Relaxed structures from a DFT study of Sn on C's site in SiC (P63mc); 4H polytype, hexagonal (h) C site, neutral

They can include metastable forms, forms that only their symmetry keeps from distorting, and reference structures, such as a clean host or a free molecule. Many lattices were held, and may come from another functional.

A supercell with the defect (35 C, 36 Si and 1 Sn atoms), relaxed in r2SCAN:
72
Lattice="9.228 0 0 4.614 7.9917 0 0 0 10.0714" pbc="T T T"
Si 4.616 2.666 0.013
Si 3.082 5.323 0.013
Si 6.149 5.323 0.013
Si 9.23 5.324 0.002
Si 7.691 7.989 0.003
Si 10.768 7.989 0.003
C 1.591 2.691 1.783
C 7.639 2.691 1.783
C 4.616 7.929 1.783
C 4.616 2.663 1.888
C 3.079 5.324 1.888
C 6.152 5.325 1.888
C 9.229 5.322 1.894
C 7.689 7.99 1.894
C 10.77 7.991 1.894
Si 9.229 1.773 2.107
Si 3.078 1.782 2.508
Si 6.153 1.782 2.508
Si 4.615 4.437 2.517
Si 7.684 4.433 2.508
Si 10.775 4.433 2.508
Si 6.146 7.096 2.508
Si 9.229 7.101 2.524
Si 12.313 7.096 2.508
C 3.142 1.773 4.404
C 6.088 1.774 4.405
Sn 9.23 1.773 4.385
C 4.616 4.437 4.412
C 7.66 4.494 4.404
C 10.8 4.494 4.405
C 6.186 7.044 4.405
C 12.273 7.045 4.404
C 9.229 7.101 4.411
Si 4.615 2.657 5.029
Si 6.158 5.327 5.029
Si 9.23 5.325 5.03
Si 12.302 5.328 5.029
Si 7.691 7.989 5.03
Si 10.767 7.989 5.03
Si 1.831 2.829 5.18
Si 7.4 2.83 5.18
Si 4.615 7.652 5.18
C 4.615 2.663 6.922
C 3.08 5.325 6.922
C 6.152 5.324 6.922
C 9.23 5.327 6.916
C 7.693 7.988 6.916
C 10.766 7.988 6.916
C 1.589 2.69 7.02
C 7.642 2.69 7.02
C 4.615 7.932 7.02
Si 1.551 0.879 7.557
Si 4.615 0.888 7.554
Si 7.68 0.879 7.557
Si 3.112 3.569 7.597
Si 6.119 3.569 7.597
Si 9.229 3.562 7.557
Si 4.616 6.173 7.597
Si 7.689 6.212 7.554
Si 10.77 6.212 7.554
C 1.545 0.882 9.437
C 7.686 0.882 9.437
C 3.112 3.569 9.449
C 6.119 3.569 9.449
C 9.229 3.556 9.437
C 4.616 6.173 9.449
C 4.615 0.888 9.451
C 7.689 6.212 9.451
C 10.77 6.212 9.451
Si 1.574 2.681 10.006
Si 7.657 2.681 10.006
Si 4.616 7.949 10.006

A supercell with the defect (127 C, 128 Si and 1 Sn atoms), relaxed in r2SCAN:
256
Lattice="12.304 0 0 6.152 10.6556 0 0 0 20.1428" pbc="T T T"
C 1.591 2.695 1.777
C 10.712 2.696 1.776
C 6.153 10.592 1.776
C 3.072 0.003 1.889
C 6.152 0.001 1.886
C 9.233 0.003 1.889
C 4.619 2.67 1.872
C 7.684 2.67 1.872
C 3.084 5.329 1.872
C 6.152 5.328 1.876
C 9.22 5.33 1.872
C 12.304 5.323 1.889
C 4.616 7.983 1.872
C 7.688 7.984 1.872
C 10.765 7.991 1.886
C 13.843 7.991 1.886
Si 12.304 1.776 2.111
Si 3.085 1.788 2.503
Si 6.153 1.781 2.511
Si 9.221 1.789 2.502
Si 4.619 4.443 2.511
Si 7.687 4.443 2.51
Si 10.754 4.442 2.502
Si 13.856 4.442 2.503
Si 6.153 7.1 2.51
Si 9.225 7.102 2.511
Si 12.305 7.103 2.518
Si 15.385 7.102 2.511
Si 7.686 9.756 2.502
Si 10.766 9.769 2.518
Si 13.844 9.769 2.518
Si 16.925 9.755 2.502
C 3.177 1.783 4.408
C 6.154 1.775 4.407
C 9.131 1.785 4.408
Sn 12.304 1.776 4.399
C 4.625 4.447 4.411
C 7.684 4.446 4.411
C 10.716 4.524 4.407
C 13.897 4.524 4.408
C 6.154 7.097 4.411
C 9.232 7.107 4.407
C 12.306 7.108 4.412
C 15.38 7.107 4.407
C 7.737 9.683 4.407
C 16.877 9.68 4.407
C 10.77 9.768 4.412
C 13.842 9.768 4.412
Si 3.081 -0.001 5.035
Si 6.153 0.001 5.033
Si 9.227 0 5.035
Si 4.663 2.668 5.038
Si 7.643 2.668 5.039
Si 6.153 5.329 5.04
Si 12.305 5.333 5.035
Si 3.104 5.369 5.038
Si 9.203 5.368 5.039
Si 4.594 7.949 5.039
Si 7.712 7.95 5.039
Si 10.767 7.992 5.034
Si 13.843 7.993 5.033
Si 1.847 2.843 5.178
Si 10.457 2.845 5.179
Si 6.154 10.297 5.179
C 3.076 0.001 6.925
C 6.153 0.002 6.923
C 9.23 0.001 6.924
C 4.623 2.67 6.936
C 7.682 2.67 6.936
C 3.085 5.332 6.936
C 6.152 5.328 6.934
C 9.219 5.332 6.936
C 12.305 5.327 6.925
C 4.615 7.982 6.936
C 7.69 7.982 6.936
C 10.765 7.991 6.923
C 13.844 7.991 6.923
C 1.591 2.695 7.027
C 10.714 2.696 7.027
C 6.154 10.594 7.027
Si 1.546 0.883 7.575
Si 4.616 0.89 7.558
Si 7.688 0.89 7.558
Si 10.758 0.883 7.574
Si 3.11 3.571 7.621
Si 6.151 3.553 7.571
Si 9.193 3.572 7.621
Si 12.304 3.561 7.575
Si 4.615 6.214 7.571
Si 7.688 6.214 7.571
Si 10.762 6.216 7.558
Si 13.845 6.216 7.558
Si 6.152 8.839 7.621
Si 9.226 8.876 7.558
Si 12.304 8.879 7.553
Si 15.381 8.876 7.558
C 12.302 8.878 9.447
C 1.538 0.885 9.464
C 4.612 0.888 9.453
C 7.689 0.889 9.453
C 10.763 0.885 9.464
C 3.093 3.561 9.494
C 6.15 3.552 9.462
C 9.207 3.562 9.494
C 12.302 3.552 9.464
C 4.613 6.213 9.462
C 7.687 6.214 9.462
C 10.763 6.213 9.453
C 13.842 6.213 9.453
C 6.15 8.855 9.494
C 9.224 8.877 9.453
C 15.38 8.877 9.453
Si 1.542 2.666 10.083
Si 4.621 2.663 10.092
Si 7.681 2.663 10.092
Si 10.761 2.666 10.083
Si 3.079 5.334 10.092
Si 6.151 5.327 10.084
Si 9.224 5.334 10.092
Si 12.303 5.329 10.078
Si 4.609 7.984 10.092
Si 7.693 7.984 10.092
Si 10.766 7.991 10.073
Si 13.841 7.991 10.073
Si 6.151 10.65 10.083
Si 9.229 10.654 10.078
Si 12.303 10.654 10.073
Si 15.378 10.654 10.078
C 0 -0.001 11.966
C 3.078 -0.001 11.963
C 9.226 -0.001 11.963
C 1.539 2.664 11.966
C 4.618 2.661 11.972
C 7.686 2.661 11.972
C 10.765 2.664 11.966
C 6.152 5.328 11.967
C 9.229 5.333 11.972
C 12.304 5.33 11.963
C 15.379 5.333 11.972
C 7.695 7.99 11.972
C 10.767 7.992 11.959
C 13.841 7.992 11.959
C 16.914 7.99 11.972
C 12.304 10.654 11.959
Si 3.078 1.775 12.592
Si 6.153 1.772 12.597
Si 9.228 1.775 12.592
Si 12.305 1.777 12.591
Si 4.615 4.441 12.595
Si 7.691 4.441 12.595
Si 10.768 4.442 12.592
Si 13.842 4.442 12.592
Si 6.153 7.104 12.595
Si 9.233 7.107 12.597
Si 12.305 7.106 12.59
Si 15.377 7.107 12.597
Si 7.692 9.768 12.592
Si 10.769 9.767 12.59
Si 13.841 9.767 12.59
Si 16.917 9.768 12.592
C 3.079 1.777 14.481
C 6.154 1.773 14.483
C 9.23 1.777 14.481
C 12.306 1.778 14.48
C 4.616 4.442 14.483
C 7.693 4.442 14.483
C 10.769 4.443 14.481
C 13.843 4.443 14.481
C 6.154 7.106 14.483
C 9.234 7.108 14.483
C 12.306 7.108 14.481
C 15.378 7.108 14.483
C 7.694 9.77 14.481
C 10.77 9.768 14.481
C 13.842 9.768 14.481
C 16.919 9.77 14.481
Si 0.001 0.001 15.098
Si 3.08 0 15.101
Si 6.153 -0.001 15.107
Si 9.227 0 15.101
Si 1.54 2.665 15.098
Si 4.617 2.662 15.1
Si 7.689 2.662 15.1
Si 10.767 2.665 15.098
Si 6.153 5.329 15.103
Si 9.231 5.332 15.1
Si 12.305 5.331 15.101
Si 15.38 5.332 15.1
Si 7.695 7.992 15.1
Si 10.769 7.994 15.107
Si 13.842 7.994 15.107
Si 16.916 7.992 15.1
C 1.541 2.666 16.98
C 4.619 2.661 16.98
C 7.686 2.661 16.98
C 10.763 2.666 16.98
C 6.153 5.328 16.986
C 9.229 5.334 16.98
C 12.304 5.332 16.984
C 15.38 5.333 16.98
C 7.695 7.99 16.98
C 10.768 7.993 16.993
C 13.841 7.993 16.993
C 16.913 7.99 16.98
C 6.152 10.652 16.98
C 9.232 10.654 16.984
C 12.304 10.654 16.993
C 15.377 10.654 16.984
Si 1.541 0.885 17.602
Si 4.614 0.887 17.619
Si 7.689 0.887 17.619
Si 10.762 0.885 17.602
Si 3.086 3.558 17.596
Si 6.151 3.551 17.613
Si 9.217 3.558 17.596
Si 12.304 3.556 17.602
Si 4.613 6.215 17.613
Si 7.69 6.215 17.613
Si 10.766 6.216 17.619
Si 13.841 6.216 17.619
Si 6.152 8.867 17.596
Si 9.228 8.879 17.619
Si 12.304 8.879 17.625
Si 15.379 8.879 17.619
C 1.54 0.884 19.488
C 4.612 0.887 19.514
C 7.688 0.887 19.514
C 10.761 0.884 19.488
C 3.098 3.564 19.471
C 6.15 3.552 19.504
C 9.202 3.564 19.47
C 12.302 3.555 19.488
C 4.613 6.213 19.504
C 7.687 6.213 19.504
C 10.764 6.214 19.514
C 13.841 6.214 19.514
C 6.15 8.85 19.47
C 9.226 8.878 19.514
C 12.302 8.878 19.519
C 15.379 8.878 19.514
Si 3.073 0.001 20.135
Si 6.151 0 20.14
Si 9.23 0.001 20.135
Si 1.57 2.682 20.065
Si 4.617 2.668 20.126
Si 7.685 2.668 20.126
Si 10.732 2.683 20.065
Si 3.081 5.328 20.126
Si 6.151 5.327 20.13
Si 9.221 5.328 20.126
Si 12.303 5.324 20.135
Si 4.615 7.985 20.126
Si 7.687 7.985 20.126
Si 10.764 7.99 20.14
Si 13.842 7.99 20.14
Si 6.151 10.616 20.065

A supercell with the defect (35 C, 36 Si and 1 Sn atoms), relaxed in HSE06 with r2SCAN's correction to the forces for the k-mesh:
72
Lattice="9.2062 0 0 4.6031 7.9728 0 0 0 10.0483" pbc="T T T"
Si 4.601 2.66 0.011
Si 3.07 5.311 0.011
Si 6.132 5.312 0.011
Si 9.204 5.313 0
Si 7.669 7.971 0
Si 10.739 7.972 0
C 1.588 2.688 1.774
C 7.62 2.688 1.774
C 4.604 7.912 1.774
C 3.067 0.001 1.887
C 6.141 0.001 1.887
C 4.604 2.659 1.882
C 3.07 5.314 1.882
C 6.137 5.315 1.882
C 9.207 5.312 1.887
Si 9.21 1.774 2.091
Si 3.071 1.783 2.5
Si 6.142 1.783 2.5
Si 4.606 4.432 2.508
Si 7.668 4.426 2.499
Si 10.751 4.426 2.5
Si 6.133 7.086 2.5
Si 9.21 7.089 2.516
Si 12.286 7.086 2.499
C 3.14 1.777 4.39
C 6.08 1.778 4.392
Sn 9.214 1.778 4.369
C 4.61 4.436 4.399
C 7.648 4.491 4.39
C 10.78 4.491 4.391
C 6.176 7.038 4.392
C 12.249 7.039 4.39
C 9.213 7.093 4.398
Si 3.072 0.004 5.015
Si 6.142 0.004 5.015
Si 4.606 2.657 5.013
Si 6.146 5.321 5.013
Si 9.21 5.318 5.015
Si 12.275 5.322 5.013
Si 1.831 2.83 5.167
Si 7.383 2.831 5.167
Si 4.607 7.638 5.167
C 3.072 -0.001 6.898
C 6.137 0 6.897
C 4.604 2.66 6.902
C 3.072 5.316 6.902
C 6.138 5.314 6.902
C 9.208 5.318 6.897
C 1.585 2.687 7.003
C 7.624 2.687 7.003
C 4.604 7.916 7.003
Si 1.544 0.878 7.536
Si 4.602 0.886 7.534
Si 7.659 0.878 7.536
Si 9.205 3.555 7.536
Si 7.669 6.198 7.534
Si 10.742 6.198 7.534
Si 3.104 3.562 7.577
Si 6.1 3.562 7.577
Si 4.602 6.158 7.576
C 1.535 0.878 9.412
C 4.598 0.884 9.426
C 7.661 0.878 9.412
C 9.201 3.546 9.412
C 3.099 3.56 9.424
C 6.096 3.559 9.424
C 4.598 6.155 9.424
C 7.664 6.195 9.426
C 10.737 6.195 9.426
Si 1.567 2.677 9.977
Si 7.634 2.676 9.977
Si 4.601 7.93 9.977

A supercell with the defect (35 C, 36 Si and 1 Sn atoms), relaxed in PBEsol with r2SCAN's correction to the forces for the k-mesh:
72
Lattice="9.2371 0 0 4.6185 7.9995 0 0 0 10.0796" pbc="T T T"
Si 4.615 2.668 0.012
Si 3.079 5.329 0.012
Si 6.152 5.329 0.012
Si 9.234 5.331 0
Si 7.694 7.998 0
Si 10.774 7.998 0
C 1.593 2.697 1.783
C 7.645 2.697 1.782
C 4.62 7.936 1.781
C 3.077 0.001 1.893
C 6.162 0.001 1.893
C 4.619 2.667 1.888
C 3.08 5.332 1.889
C 6.158 5.333 1.889
C 9.238 5.33 1.893
Si 9.24 1.779 2.09
Si 3.081 1.787 2.508
Si 6.162 1.788 2.508
Si 4.622 4.446 2.515
Si 7.695 4.441 2.508
Si 10.786 4.441 2.508
Si 6.154 7.11 2.508
Si 9.241 7.113 2.523
Si 12.327 7.109 2.507
C 3.149 1.78 4.402
C 6.102 1.784 4.404
Sn 9.244 1.785 4.383
C 4.625 4.451 4.412
C 7.676 4.508 4.402
C 10.813 4.508 4.404
C 6.2 7.063 4.404
C 9.245 7.118 4.412
C 12.29 7.065 4.402
Si 3.082 0.004 5.031
Si 6.163 0.006 5.03
Si 4.622 2.667 5.029
Si 6.165 5.338 5.029
Si 9.242 5.337 5.031
Si 12.317 5.341 5.029
Si 1.843 2.844 5.186
Si 7.402 2.846 5.186
Si 4.624 7.657 5.186
C 6.158 0 6.919
C 4.619 2.668 6.922
C 3.082 5.334 6.922
C 6.159 5.332 6.922
C 9.239 5.335 6.919
C 7.701 7.999 6.919
C 1.589 2.694 7.026
C 7.652 2.695 7.026
C 4.62 7.945 7.026
Si 1.55 0.881 7.56
Si 4.617 0.889 7.557
Si 7.686 0.881 7.559
Si 3.114 3.574 7.599
Si 6.12 3.575 7.599
Si 9.236 3.566 7.56
Si 4.618 6.177 7.599
Si 7.695 6.219 7.557
Si 10.778 6.219 7.557
C 1.54 0.881 9.442
C 7.686 0.88 9.442
C 9.231 3.557 9.442
C 4.613 0.887 9.455
C 3.109 3.572 9.454
C 6.115 3.571 9.454
C 4.613 6.174 9.454
C 7.689 6.215 9.455
C 10.773 6.216 9.455
Si 1.571 2.685 10.008
Si 7.659 2.685 10.008
Si 4.616 7.956 10.007
